Relaxed structures from a DFT study of these cases:
- an O vacancy with 2 N in place of 2 O beside it near the interface of amorphous SiO2 on amorphous InGaZnO4 (model 2)
- an O vacancy near the interface of amorphous SiO2 on amorphous InGaZnO4 (model 2)

They can include metastable forms and reference structures, such as a clean host or a free molecule. Learned potentials proposed many of the starting structures, and made any amorphous part.

A periodic cell (Ga20In20N2O147Si35Zn20, charge +3, net moment 1 μB), relaxed in HSE06:
244
Lattice="11 0 0 0 11 0 0 0 26.7144" pbc="T T T"
O 4.772 3.175 0.006
In 0.033 8.997 0.02
O 7.006 1.436 0.129
In 8.41 5.688 0.075
O 3.602 9.029 0.097
Zn 9.075 1.121 0.173
Zn 10.816 3.477 0.595
O 7.255 3.911 0.621
Zn 5.909 0.07 0.78
O 6.779 6.859 0.751
O 6.839 9.413 0.916
Ga 2.611 10.463 1.036
O 9.788 10.512 0.97
Zn 2.8 7.514 1.183
O 9.843 7.819 1.335
O 4.3 0.006 1.744
Zn 2.485 2.486 1.691
O 4.064 6.189 1.73
O 9.633 2.342 1.771
O 1.581 9.107 1.808
O 1.143 4.004 2.018
O 1.694 0.791 2.127
O 9.146 5.292 2.087
In 8.562 9.199 2.228
Zn 10.822 6.51 2.291
Zn 10.637 0.676 2.385
In 8.037 3.373 2.601
In 5.85 6.534 2.6
O 1.59 6.729 2.985
O 3.564 3.221 3.085
In 2.962 5.169 3.173
Ga 4.675 10.193 3.373
O 6.757 2.003 3.511
O 7.538 7.57 3.469
Ga 1.794 8.504 3.591
O 9.042 10.74 3.565
O 6.927 4.986 3.748
O 3.7 8.663 3.71
In 0.267 3.492 3.789
Ga 8.613 5.954 3.804
O 6.452 10.142 3.777
Zn 4.918 2.29 3.998
Zn 2.03 0.657 4.12
O 0.328 1.549 4.335
Ga 7.492 0.581 4.44
O 9.347 3.9 4.361
O 4.624 6.109 4.434
O 10.174 6.669 4.4
O 3.957 0.513 4.47
O 1.047 9.881 4.604
Zn 6.952 8.63 5.055
Zn 10.262 10.977 5.128
O 1.702 4.487 5.203
Ga 5.937 5.043 5.415
Ga 3.88 7.567 5.421
O 1.975 7.687 5.532
O 8.747 1.102 5.781
O 4.766 3.549 5.77
In 0.44 6.272 5.973
O 5.175 8.818 6.02
O 8.366 9.302 6.154
O 6.305 0.794 6.255
In 9.263 3.006 6.281
Ga 2.939 3.504 6.296
O 6.88 6.4 6.366
Ga 1.202 9.303 6.438
O 2.694 1.675 6.468
In 4.411 10.897 6.458
O 7.33 3.897 6.584
O 9.875 5.03 6.947
O 0.144 10.798 6.93
O 4.122 6.478 6.98
Zn 6 2.538 7.053
Zn 7.93 0.053 7.297
O 2.749 9.832 7.292
Ga 1.229 1.159 7.402
O 10.969 8.148 7.402
O 0.032 2.613 7.48
Ga 8.079 5.45 7.474
Zn 5.727 7.507 7.503
Ga 9.117 8.468 7.555
O 2.819 4.01 8.087
O 1.281 6.105 8.067
Zn 0.369 4.412 8.177
Ga 3.148 5.902 8.379
O 4.79 0.169 8.495
O 8.597 6.972 8.511
O 8.748 1.788 8.592
O 8.414 9.75 8.772
O 5.923 2.845 9.073
O 5.551 8.367 9.145
In 3.733 9.457 9.107
O 8.015 4.642 9.244
Ga 0.874 7.657 9.205
O 1.307 1.34 9.331
Ga 10.432 2.035 9.433
O 2.788 7.586 9.544
Ga 7.712 2.883 9.595
Zn 2.377 2.965 9.756
O 4.404 5.679 9.772
O 0.743 9.424 9.852
Zn 9.937 9.995 9.88
Ga 9.309 5.768 10.014
N 10.593 3.955 10.058
In 5.112 1.045 10.299
Ga 5.093 4.095 10.253
In 7.159 8.562 10.386
O 10.783 6.854 10.478
N 0.843 3.988 10.585
O 3.962 2.735 10.818
O 10.25 0.741 10.858
O 3.49 10.69 10.887
Ga 3.937 7.043 11.122
In 1.417 10.957 11.059
O 7.506 2.127 11.269
O 8.258 6.646 11.283
O 6.297 10.55 11.263
O 8.861 9.281 11.456
O 5.655 7.739 11.832
In 8.283 0.272 11.884
O 5.843 4.563 11.888
Ga 1.347 4.925 12.116
O 3.035 5.77 12.185
O 3.11 8.389 12.222
In 9.913 7.599 12.377
In 4.693 9.661 12.525
Zn 6.996 3.139 12.816
In 6.912 6.204 12.823
O 2.176 3.568 13.109
O 1.41 0.324 13.189
O 0.37 6.05 13.19
O 0.328 8.928 13.24
In 4.158 4.314 13.294
Zn 1.89 7.446 13.332
O 5.358 2.644 13.732
O 8.066 4.514 13.658
O 8.26 0.334 13.878
O 8.477 7.225 13.909
O 10.204 3.075 13.964
O 4.912 10.994 13.982
In 1.006 2.189 14.095
O 5.273 6.009 14.218
Si 0.786 10.138 14.193
Si 4.953 1.389 14.712
Si 9.066 3.862 14.758
O 10.661 0.048 14.955
O 3.399 1.835 15.14
Zn 0.746 5.328 15.141
O 3.978 8.216 15.17
Si 9.036 10.793 15.161
O 1.759 6.966 15.298
O 6.508 8.08 15.299
O 1.821 9.604 15.31
Si 5.184 7.16 15.381
Si 8.109 7.858 15.356
O 8.943 9.213 15.469
O 8.097 2.979 15.685
O 1.458 3.512 15.713
O 9.863 4.951 15.808
Si 2.522 8.255 15.918
O 5.963 1.432 15.99
O 3.982 4.184 16.141
Si 2.905 2.973 16.208
O 8.47 0.528 16.465
Si 7.45 1.77 16.555
O 8.4 6.89 16.614
O 4.996 6.477 16.82
Si 9.322 5.716 17.22
Si 4.712 4.995 17.37
O 2.66 8.256 17.497
O 2.833 2.233 17.593
O 6.084 4.323 17.769
O 7.451 2.216 18.102
O 8.591 4.637 18.123
O 10.515 6.346 18.096
O 0.61 1.018 18.441
Si 7.332 3.743 18.603
O 3.718 4.965 18.619
Si 1.861 2.003 18.841
Si 2.639 8.222 19.122
O 1.272 3.418 19.316
O 9.853 9.969 19.265
Si 10.793 0.252 19.624
O 1.178 7.709 19.559
O 3.046 9.69 19.617
Si 10.886 6.758 19.655
O 3.69 7.223 19.808
O 2.84 1.327 19.929
Si 3.812 5.647 20.101
O 7.194 3.829 20.185
O 9.843 1.305 20.418
O 9.736 7.627 20.386
O 0.123 5.405 20.516
Si 9.288 9.164 20.596
Si 2.553 10.876 20.586
Si 1.228 4.234 20.711
O 0.953 10.761 20.658
O 5.224 5.414 20.796
O 2.638 4.987 20.98
O 7.705 9.191 20.958
Si 6.398 4.51 21.417
O 9.828 10.119 21.844
Si 9.377 0.722 21.866
O 0.988 3.111 21.855
O 7.767 0.642 22.029
O 3.209 10.838 22.031
O 5.755 3.317 22.289
O 7.356 5.454 22.272
O 5.646 9.978 22.289
Si 7.242 10.097 22.25
O 10.082 1.633 22.988
Si 4.432 10.705 23.048
Si 0.506 2.376 23.209
O 8.826 7.393 23.363
O 9.638 4.981 23.455
Si 8.273 5.872 23.528
O 4.98 1.121 23.587
Si 5.319 2.685 23.681
O 7.838 9.716 23.719
O 1.435 1.288 24.009
O 3.947 3.387 24.23
O 0.525 3.52 24.334
O 0.951 6.04 24.305
O 3.913 9.862 24.314
Si 8.885 8.656 24.369
Si 10.8 4.926 24.543
O 6.481 2.937 24.797
O 3.276 7.305 24.792
O 10.323 9.168 24.823
O 7.567 5.64 24.934
Si 4.063 8.624 25.317
Si 2.095 6.371 25.391
O 5.642 8.289 25.444
Si 1.254 1.263 25.629
Si 3.478 3.534 25.753
O 8.22 8.166 25.802
O 2.763 4.963 25.965
O 10.275 4.928 26.103
O 10.837 1.801 26.193
O 1.584 10.797 26.229
O 2.418 2.349 26.287
Si 6.381 2.91 26.409
Si 6.794 8.193 26.537
O 1.373 7.16 26.606

A periodic cell (Ga20In20N2O147Si35Zn20, charge +2), relaxed in HSE06:
244
Lattice="11 0 0 0 11 0 0 0 26.7144" pbc="T T T"
In 0.044 9.011 0.026
O 6.998 1.436 0.096
In 8.398 5.698 0.068
O 3.593 9.015 0.092
Zn 9.056 1.122 0.162
Zn 10.773 3.489 0.644
O 7.24 3.923 0.599
O 6.77 6.87 0.75
Zn 5.923 0.082 0.794
O 6.863 9.428 0.901
Ga 2.619 10.477 1.022
O 9.799 10.524 0.963
Zn 2.786 7.51 1.198
O 9.853 7.824 1.326
O 9.555 2.337 1.72
Zn 2.417 2.551 1.707
O 4.08 6.211 1.748
O 4.312 10.989 1.726
O 1.569 9.134 1.787
O 1.72 0.813 2.076
O 1.058 4.018 2.081
O 9.123 5.312 2.063
In 8.581 9.208 2.232
Zn 10.832 6.493 2.272
Zn 10.64 0.732 2.357
In 8.026 3.407 2.593
In 5.858 6.575 2.619
O 1.609 6.771 2.933
O 3.568 3.277 3.033
In 2.982 5.223 3.231
Ga 4.672 10.213 3.374
O 6.733 2.033 3.469
O 7.563 7.598 3.473
O 9.008 10.773 3.544
Ga 1.774 8.53 3.579
O 6.918 5.022 3.747
O 3.679 8.7 3.716
Ga 8.635 5.961 3.808
O 6.446 10.165 3.767
Zn 4.902 2.343 3.961
In 0.296 3.544 3.951
Zn 2.027 0.674 4.082
O 0.3 1.541 4.193
O 9.323 3.992 4.35
O 3.957 0.56 4.43
Ga 7.468 0.624 4.416
O 10.213 6.69 4.362
O 4.63 6.185 4.461
O 1.042 9.919 4.574
Zn 10.217 0.036 5.08
O 1.803 4.605 5.132
Zn 6.964 8.664 5.067
Ga 5.943 5.106 5.422
Ga 3.86 7.645 5.443
O 1.942 7.73 5.517
O 8.721 1.23 5.723
O 4.755 3.596 5.716
In 0.422 6.336 6
O 5.176 8.897 6.01
O 8.383 9.417 6.126
O 6.288 0.864 6.247
In 9.159 3.156 6.301
Ga 2.923 3.523 6.271
O 6.867 6.517 6.324
O 2.643 1.69 6.38
Ga 1.197 9.393 6.422
In 4.363 10.994 6.438
O 7.261 4.041 6.635
O 0.18 3.007 6.821
O 0.113 10.883 6.845
Zn 5.955 2.613 7.018
O 9.777 5.282 6.987
O 4.1 6.583 7.018
Zn 7.974 0.178 7.249
Ga 1.027 1.405 7.236
O 2.789 9.785 7.24
Ga 8.028 5.661 7.544
Zn 5.724 7.603 7.487
O 10.979 8.229 7.452
Ga 9.14 8.643 7.559
O 2.926 3.993 8.06
O 1.288 6.102 8.071
Zn 0.221 4.42 8.187
Ga 3.145 5.853 8.355
O 4.766 0.23 8.475
O 8.91 2.023 8.506
O 8.344 7.285 8.539
O 8.556 9.988 8.762
O 5.939 2.897 9.024
In 3.77 9.484 9.047
O 1.052 1.539 9.079
Ga 0.876 7.64 9.193
O 5.576 8.4 9.171
O 8.017 4.769 9.257
Ga 7.73 2.972 9.515
O 2.804 7.636 9.619
Zn 2.308 2.92 9.745
Ga 10.403 2.086 9.75
O 4.387 5.674 9.77
O 0.816 9.406 9.941
Zn 10.083 10.156 9.922
N 10.599 3.981 10.029
Ga 5.046 4.068 10.225
Ga 9.45 5.54 10.202
In 7.35 8.473 10.187
In 5.18 1.056 10.282
O 10.786 6.857 10.47
N 0.901 3.89 10.699
O 3.955 2.69 10.776
O 3.647 10.597 10.915
O 10.095 0.792 11.014
Ga 3.964 7.039 11.078
O 7.425 2.124 11.161
O 6.385 10.535 11.207
O 8.346 6.523 11.339
O 8.914 9.214 11.412
In 1.783 10.013 11.622
O 5.641 7.7 11.822
In 8.262 0.237 11.875
O 5.817 4.562 11.873
Ga 1.382 4.912 12.088
O 3.067 5.868 12.253
O 3.076 8.487 12.344
In 9.941 7.581 12.379
In 4.913 9.625 12.476
Zn 6.994 3.118 12.734
In 6.929 6.176 12.804
O 2.26 3.68 13.232
O 0.4 6.049 13.196
O 0.407 8.979 13.223
In 4.218 4.334 13.329
O 1.528 0.238 13.392
Zn 2.032 7.272 13.433
O 5.394 2.615 13.72
O 8.055 4.451 13.662
O 8.22 0.217 13.886
O 8.47 7.204 13.914
In 1.056 2.191 13.955
O 10.226 3.041 13.951
O 4.943 10.954 13.967
O 5.315 5.998 14.241
Si 0.782 10.104 14.355
Si 4.979 1.357 14.69
Si 9.07 3.797 14.747
O 10.617 0.004 15.017
O 3.434 1.797 15.128
Zn 0.75 5.2 15.108
O 3.95 8.143 15.23
Si 8.999 10.722 15.18
O 6.502 8.082 15.322
O 1.783 6.83 15.373
Si 5.201 7.131 15.416
Si 8.101 7.813 15.365
O 8.967 9.142 15.508
O 1.718 9.464 15.494
O 8.131 2.898 15.689
O 1.425 3.395 15.715
O 9.853 4.897 15.803
O 5.959 1.404 15.992
Si 2.508 8.131 16.01
Si 2.893 2.912 16.189
O 3.94 4.161 16.153
O 8.418 0.439 16.487
Si 7.446 1.715 16.561
O 8.37 6.825 16.611
O 5.059 6.414 16.843
Si 9.305 5.659 17.209
Si 4.684 4.949 17.388
O 2.843 2.181 17.586
O 2.706 8.108 17.579
O 6.014 4.215 17.826
O 7.455 2.16 18.109
O 8.545 4.591 18.102
O 10.483 6.294 18.105
O 0.607 0.965 18.439
Si 7.312 3.682 18.613
O 3.671 4.994 18.621
Si 1.859 1.957 18.824
Si 2.625 8.161 19.197
O 1.266 3.372 19.298
O 9.854 9.919 19.272
Si 10.787 0.209 19.626
O 1.145 7.667 19.587
O 3.022 9.646 19.637
Si 10.858 6.706 19.663
O 2.836 1.287 19.918
O 3.655 7.188 19.948
Si 3.796 5.599 20.133
O 7.221 3.777 20.199
O 9.83 1.265 20.409
O 9.708 7.578 20.393
O 0.116 5.352 20.513
Si 9.275 9.121 20.603
Si 2.542 10.849 20.597
Si 1.216 4.172 20.703
O 0.942 10.736 20.673
O 5.229 5.346 20.77
O 2.633 4.901 20.997
O 7.69 9.158 20.959
Si 6.407 4.466 21.417
O 0.959 3.044 21.831
O 9.814 10.084 21.843
Si 9.362 0.689 21.861
O 7.752 0.612 22.009
O 3.205 10.828 22.035
O 5.751 3.278 22.28
O 7.35 5.431 22.265
O 5.633 9.956 22.288
Si 7.229 10.07 22.25
O 10.057 1.603 22.984
Si 4.426 10.688 23.056
Si 0.483 2.346 23.207
O 8.811 7.389 23.346
O 9.637 4.985 23.444
Si 8.268 5.865 23.521
O 4.98 1.101 23.592
Si 5.311 2.668 23.682
O 7.833 9.705 23.717
O 1.415 1.271 24.007
O 3.938 3.374 24.216
O 0.511 3.512 24.304
O 0.954 6.025 24.299
O 3.899 9.843 24.311
Si 8.884 8.643 24.367
Si 10.795 4.918 24.54
O 6.479 2.94 24.779
O 3.282 7.29 24.782
O 10.322 9.15 24.818
O 7.559 5.633 24.921
Si 4.061 8.61 25.322
Si 2.095 6.365 25.388
O 5.644 8.297 25.439
Si 1.244 1.266 25.634
Si 3.472 3.525 25.744
O 8.216 8.145 25.791
O 2.766 4.958 25.957
O 10.264 4.92 26.093
O 10.833 1.812 26.192
O 1.586 10.794 26.208
O 2.405 2.356 26.271
Si 6.377 2.913 26.395
Si 6.795 8.201 26.538
O 1.375 7.157 26.595
O 4.769 3.167 26.698

A periodic cell (Ga20In20N2O147Si35Zn20, charge +1, net moment 1 μB), relaxed in HSE06:
244
Lattice="11 0 0 0 11 0 0 0 26.7144" pbc="T T T"
In 8.388 5.722 0.023
O 3.559 9.098 0.031
Zn 9.025 1.11 0.149
O 6.972 1.416 0.115
O 7.232 3.928 0.547
Zn 10.708 3.484 0.642
O 6.737 6.893 0.694
Zn 5.891 0.086 0.87
O 6.865 9.444 0.877
O 9.797 10.51 0.905
Ga 2.594 10.525 1.05
Zn 2.779 7.593 1.198
O 9.874 7.784 1.253
O 9.495 2.327 1.716
Zn 2.329 2.619 1.722
O 4.072 6.299 1.745
O 4.273 0.006 1.79
O 1.549 9.174 1.797
O 9.085 5.33 2.024
O 1.67 0.863 2.091
O 0.956 4.074 2.081
Zn 10.853 6.456 2.228
In 8.613 9.166 2.156
Zn 10.607 0.74 2.354
In 7.974 3.463 2.553
In 5.851 6.681 2.593
O 1.602 6.826 2.926
O 3.533 3.354 2.982
In 2.979 5.302 3.24
O 6.665 2.047 3.346
O 7.572 7.665 3.447
Ga 4.614 10.292 3.484
O 9.053 10.748 3.45
Ga 1.72 8.575 3.609
O 6.863 5.11 3.687
O 3.613 8.778 3.738
Ga 8.618 5.997 3.777
O 6.411 10.221 3.772
Zn 4.861 2.412 3.948
In 0.215 3.611 3.973
Zn 1.956 0.733 4.105
Ga 7.529 0.643 4.177
O 0.241 1.605 4.222
O 9.23 4.04 4.335
O 10.222 6.68 4.32
O 3.881 0.662 4.5
O 4.576 6.296 4.466
O 0.981 9.983 4.604
Zn 10.13 0.075 5.13
O 1.75 4.667 5.091
Zn 6.972 8.73 5.114
Ga 5.893 5.231 5.373
O 1.896 7.806 5.541
Ga 3.818 7.753 5.476
O 8.578 1.282 5.552
O 4.69 3.675 5.605
In 0.37 6.409 6.045
O 5.114 9.047 5.973
O 8.417 9.525 6.121
Ga 2.878 3.606 6.186
In 9.016 3.197 6.297
O 6.791 6.731 6.27
O 6.114 0.988 6.531
O 2.532 1.797 6.512
O 7.146 4.248 6.495
Ga 1.172 9.515 6.458
In 4.259 0.154 6.564
O 0.073 0.011 6.892
O 0.051 3.165 6.864
Zn 5.882 2.812 7.044
O 9.707 5.407 6.976
O 4.062 6.727 7.081
Zn 7.884 0.4 7.29
Ga 0.841 1.587 7.344
O 2.771 9.867 7.301
Ga 7.941 5.794 7.439
O 10.966 8.348 7.445
Zn 5.655 7.81 7.5
Ga 9.131 8.806 7.611
O 3.008 4.072 7.953
O 8.537 2.165 8.117
O 1.209 6.137 8.121
Zn 10.998 4.516 8.326
Ga 3.065 5.915 8.353
O 8.316 7.38 8.524
O 4.232 0.744 8.758
O 8.549 10.138 8.783
O 5.843 3.207 8.947
Zn 3.056 2.37 8.984
O 5.574 8.867 9.036
O 1.162 1.87 9.165
O 7.936 4.902 9.16
Ga 0.798 7.841 9.196
In 3.642 9.669 9.195
Ga 7.676 3.051 9.421
O 2.671 7.798 9.661
O 4.12 5.734 9.884
O 0.761 9.689 9.907
Ga 9.11 6.091 10.009
Zn 10.012 10.552 10.03
Ga 5.184 4.317 10.248
N 10.279 4.282 10.183
In 7.275 8.842 10.221
O 10.538 7.213 10.337
In 5.28 1.133 10.556
Ga 0.101 2.489 10.568
O 3.948 2.913 10.756
O 7.211 2.008 10.875
O 3.624 10.625 11.121
O 10.055 1.118 11.208
Ga 3.623 7.005 11.229
O 8.046 6.981 11.273
O 8.872 9.613 11.446
O 6.322 10.463 11.356
O 6.209 4.673 11.682
In 1.691 10.003 11.685
O 5.335 7.64 11.784
N 1.149 3.156 12.017
In 8.065 0.548 12.147
Ga 2.914 3.727 12.121
O 2.782 5.693 12.345
Zn 10.838 4.625 12.361
In 9.629 7.945 12.42
O 2.812 8.365 12.414
In 4.792 9.491 12.558
In 6.762 6.32 12.843
O 10.774 6.351 13.025
Zn 6.168 3.417 13.176
Zn 1.452 7.166 13.287
O 0.299 9.112 13.28
O 1.666 0.234 13.433
O 6.14 1.551 13.409
O 4.19 3.75 13.442
O 9.877 3.283 13.7
In 0.614 2.108 13.788
O 8.412 0.008 14.05
O 7.604 4.607 14.036
O 8.157 7.499 13.977
O 5.097 10.338 14.311
In 3.577 5.422 14.394
Si 0.883 10.154 14.391
O 5.301 6.629 14.475
Si 5.42 0.851 14.702
Si 8.847 3.896 14.812
O 1.893 3.234 14.922
O 10.799 0.172 15.068
O 4.026 1.602 15.109
O 2.238 6.841 15.118
Si 9.235 10.658 15.341
O 1.706 9.398 15.525
Si 8.203 7.9 15.551
O 9.316 9.071 15.647
O 8.212 2.703 15.683
Si 3.116 2.703 15.808
O 9.772 4.76 15.863
Si 5.354 7.479 15.88
O 6.698 8.334 15.986
O 4.11 8.484 15.971
O 6.28 0.998 16.082
Si 2.548 8.131 16.078
O 3.954 4.133 16.176
O 8.754 0.36 16.693
Si 7.669 1.55 16.663
O 8.536 6.794 16.66
O 5.083 6.35 17.024
O 2.561 2.112 17.181
Si 9.415 5.572 17.226
Si 4.805 4.816 17.418
O 6.183 4.059 17.581
O 2.205 7.851 17.609
O 7.626 2.092 18.184
O 8.615 4.603 18.231
O 10.588 6.199 18.155
O 0.517 0.876 18.311
Si 1.815 1.855 18.558
Si 7.387 3.634 18.579
O 3.93 4.648 18.738
O 1.301 3.24 19.207
Si 2.484 7.985 19.195
O 9.881 9.795 19.261
Si 10.774 0.133 19.548
O 2.89 1.116 19.524
O 2.98 9.464 19.573
Si 10.829 6.555 19.735
O 3.63 7.005 19.734
O 1.115 7.515 19.889
O 7.043 3.779 20.127
Si 3.811 5.466 20.137
O 9.82 1.174 20.353
O 9.649 7.448 20.41
Si 2.575 10.789 20.398
O 0.049 5.148 20.525
Si 1.208 4.015 20.624
Si 9.287 9.015 20.592
O 0.979 10.744 20.576
O 2.588 4.801 20.937
O 7.699 9.098 20.942
O 5.157 5.396 20.982
Si 6.37 4.445 21.428
Si 9.384 0.607 21.813
O 1.012 2.874 21.757
O 9.842 10.003 21.815
O 3.28 10.903 21.826
O 7.772 0.557 21.963
O 7.401 5.358 22.227
O 5.636 9.923 22.248
Si 7.231 10.027 22.211
O 5.759 3.225 22.283
O 10.074 1.526 22.939
Si 4.398 10.67 22.948
Si 0.499 2.27 23.159
O 8.806 7.367 23.314
O 9.664 4.978 23.416
Si 8.285 5.835 23.484
O 4.945 1.055 23.57
Si 5.293 2.617 23.674
O 7.832 9.682 23.685
O 1.414 1.222 24.014
O 3.926 3.335 24.217
O 0.521 3.477 24.218
O 3.796 9.79 24.154
O 0.98 5.991 24.308
Si 8.882 8.623 24.331
Si 10.816 4.88 24.51
O 6.462 2.881 24.772
O 3.297 7.276 24.798
O 10.324 9.117 24.782
O 7.56 5.61 24.878
Si 4.024 8.652 25.267
Si 2.111 6.35 25.4
O 5.622 8.395 25.4
Si 1.214 1.272 25.635
Si 3.465 3.503 25.745
O 8.194 8.14 25.752
O 2.783 4.946 25.969
O 10.257 4.888 26.053
O 10.796 1.827 26.169
O 1.547 10.809 26.234
O 2.372 2.361 26.275
Si 6.364 2.888 26.387
Si 6.771 8.235 26.494
O 1.388 7.16 26.595
O 4.758 3.139 26.695
In 0.062 9.016 26.699

A periodic cell (Ga20In20N2O147Si35Zn20), relaxed in HSE06:
244
Lattice="11 0 0 0 11 0 0 0 26.7144" pbc="T T T"
In 8.369 5.641 0.006
In 0.088 8.977 0.044
O 6.968 1.342 0.086
O 3.607 9.062 0.111
Zn 9.043 1.055 0.159
O 7.247 3.851 0.508
Zn 10.697 3.451 0.684
O 6.762 6.835 0.703
Zn 5.905 0.035 0.917
O 6.892 9.395 0.899
O 9.817 10.47 0.925
Ga 2.606 10.525 1.096
Zn 2.791 7.574 1.246
O 9.916 7.75 1.326
O 9.471 2.28 1.705
O 4.078 6.251 1.738
Zn 2.298 2.615 1.773
O 1.544 9.172 1.811
O 4.285 10.994 1.831
O 9.056 5.273 2.016
O 1.669 0.854 2.133
O 0.907 4.062 2.156
Zn 10.865 6.35 2.245
In 8.633 9.124 2.19
Zn 10.594 0.731 2.413
In 7.956 3.413 2.549
In 5.851 6.628 2.596
O 1.612 6.816 2.916
O 3.551 3.345 2.977
O 6.65 2.001 3.348
In 2.971 5.282 3.256
O 7.583 7.603 3.439
O 9.029 10.748 3.436
Ga 4.61 10.264 3.53
Ga 1.687 8.556 3.625
O 6.841 5.058 3.694
O 3.584 8.76 3.734
Ga 8.606 5.935 3.778
O 6.412 10.178 3.782
Zn 4.853 2.391 3.983
In 0.201 3.589 4.1
Ga 7.513 0.61 4.197
Zn 1.928 0.732 4.172
O 0.193 1.569 4.253
O 9.175 3.975 4.338
O 10.251 6.517 4.332
O 4.565 6.278 4.444
O 3.877 0.639 4.525
O 0.946 9.96 4.615
O 1.775 4.673 5.108
Zn 6.977 8.667 5.117
Zn 10.029 10.897 5.189
Ga 5.852 5.196 5.378
Ga 3.802 7.746 5.45
O 1.869 7.784 5.542
O 8.535 1.208 5.611
O 4.706 3.633 5.619
O 5.109 9.043 5.946
O 8.612 9.328 5.916
In 0.342 6.376 6.107
Ga 2.913 3.62 6.193
O 6.731 6.73 6.245
In 8.922 3.182 6.295
O 2.473 1.818 6.41
O 7.077 4.241 6.543
Ga 1.162 9.489 6.47
In 4.239 0.191 6.601
O 6.094 1.014 6.593
O 10.983 3.21 6.749
O 0.066 10.99 6.915
O 4.035 6.7 7.019
O 9.595 5.438 7.066
Ga 0.788 1.625 7.229
Zn 5.919 2.807 7.257
O 2.767 9.864 7.283
Zn 7.837 0.513 7.407
Ga 7.812 5.82 7.479
Zn 5.576 7.819 7.5
O 10.97 8.3 7.453
Ga 9.106 8.764 7.545
O 3.133 4.068 7.953
O 1.192 6.018 8.13
O 8.519 2.233 8.153
Zn 10.851 4.461 8.368
Ga 3.093 5.921 8.354
O 8.195 7.456 8.519
O 8.543 10.159 8.648
O 4.179 0.799 8.766
O 1.101 1.978 9.029
Zn 3.011 2.393 9.019
O 5.486 8.893 9.025
O 6.035 2.96 9.204
O 7.51 5.059 9.215
Ga 0.803 7.744 9.184
In 3.567 9.745 9.213
Ga 8.085 3.203 9.643
O 2.698 7.712 9.56
O 4.355 5.828 9.755
Zn 10.086 10.424 9.813
O 0.847 9.602 9.874
Ga 9.008 5.991 9.987
N 9.846 4.096 10.111
Ga 5.392 4.399 10.176
O 10.473 7.112 10.234
In 7.19 8.76 10.199
Ga 0.011 2.479 10.464
In 5.332 1.333 10.621
O 3.969 3.065 10.679
O 10.152 0.95 11.009
Ga 3.775 7.081 11.114
O 3.595 10.72 11.115
O 7.498 2.246 11.203
O 6.387 10.609 11.227
O 8.041 6.894 11.299
O 8.888 9.488 11.285
O 5.46 7.789 11.724
In 1.662 10.082 11.698
N 1.105 3.217 11.778
Ga 2.827 3.888 11.867
O 5.907 4.699 11.897
In 8.288 0.434 11.963
Zn 10.698 4.614 12.101
O 2.973 5.77 12.202
O 2.868 8.417 12.297
In 9.653 7.875 12.361
In 4.824 9.63 12.487
Zn 6.798 3.235 12.855
In 6.76 6.3 12.865
O 10.876 6.327 12.884
O 5.607 1.784 13.144
Zn 1.534 7.183 13.123
O 0.266 9.156 13.198
O 1.567 0.306 13.428
O 3.094 3.55 13.64
In 1.053 2.422 13.739
O 10.113 3.349 13.662
O 8.303 0.011 13.93
O 7.817 4.546 13.9
O 8.172 7.42 13.967
O 5.149 10.461 14.242
In 3.519 5.352 14.348
O 5.259 6.5 14.433
Si 0.772 10.213 14.361
Si 5.225 1.033 14.539
Si 9.071 3.921 14.753
O 2.197 6.84 15.01
O 10.654 0.091 15.099
O 3.795 1.514 15.15
Si 9.094 10.642 15.255
O 1.642 9.406 15.44
Si 8.144 7.851 15.532
O 9.186 9.063 15.605
O 8.464 2.732 15.652
O 1.491 2.787 15.661
O 6.221 1.432 15.768
O 9.867 4.881 15.818
Si 5.257 7.436 15.791
O 4.063 8.5 15.759
Si 2.502 8.146 15.95
O 6.616 8.251 15.909
Si 3.017 2.581 16.048
O 3.872 4.077 16.179
Si 7.621 1.665 16.504
O 8.467 0.303 16.574
O 8.48 6.789 16.686
O 4.87 6.373 16.956
Si 9.433 5.598 17.203
Si 4.732 4.821 17.379
O 6.202 4.239 17.498
O 2.243 7.871 17.506
O 3.031 2.053 17.566
O 7.512 2.155 18.046
O 10.584 6.24 18.147
O 8.662 4.574 18.18
O 0.698 0.874 18.407
Si 7.36 3.692 18.493
Si 1.985 1.852 18.75
O 3.961 4.646 18.763
Si 2.516 8.011 19.091
O 1.391 3.259 19.273
O 9.902 9.831 19.261
O 2.993 9.501 19.469
Si 10.854 0.125 19.575
Si 10.865 6.589 19.713
O 3.661 7.041 19.659
O 1.157 7.547 19.809
O 2.909 1.141 19.881
O 7.008 3.815 20.049
Si 3.849 5.52 20.126
O 9.904 1.183 20.372
O 9.702 7.479 20.42
O 0.099 5.192 20.518
Si 2.583 10.686 20.491
Si 9.322 9.041 20.594
O 0.986 10.619 20.631
Si 1.265 4.07 20.662
O 2.635 4.883 20.969
O 5.202 5.483 20.971
O 7.736 9.107 20.962
Si 6.395 4.486 21.38
Si 9.433 0.622 21.825
O 1.052 2.949 21.814
O 9.863 10.014 21.834
O 3.254 10.568 21.926
O 7.819 0.564 21.987
O 7.48 5.349 22.171
O 5.765 3.293 22.262
O 5.706 9.893 22.328
Si 7.297 10.026 22.252
O 10.118 1.546 22.95
Si 4.436 10.613 22.995
Si 0.539 2.292 23.191
O 8.836 7.35 23.327
O 4.893 1.095 23.418
O 9.705 4.963 23.431
Si 8.32 5.813 23.466
Si 5.283 2.632 23.624
O 7.909 9.681 23.722
O 1.447 1.226 24.032
O 3.931 3.341 24.214
O 0.553 3.473 24.276
O 1.001 5.99 24.335
O 3.912 9.855 24.309
Si 8.931 8.59 24.364
Si 10.843 4.877 24.543
O 6.456 2.809 24.736
O 7.564 5.565 24.841
O 3.302 7.307 24.812
O 10.375 9.062 24.825
Si 4.068 8.639 25.343
Si 2.139 6.354 25.42
O 5.655 8.323 25.434
Si 1.242 1.264 25.658
Si 3.481 3.496 25.75
O 8.231 8.089 25.774
O 2.825 4.951 25.972
O 10.27 4.874 26.08
O 10.815 1.8 26.187
O 2.377 2.375 26.295
O 1.604 10.809 26.254
Si 6.37 2.813 26.354
Si 6.809 8.185 26.522
O 1.412 7.141 26.623
O 4.777 3.102 26.677
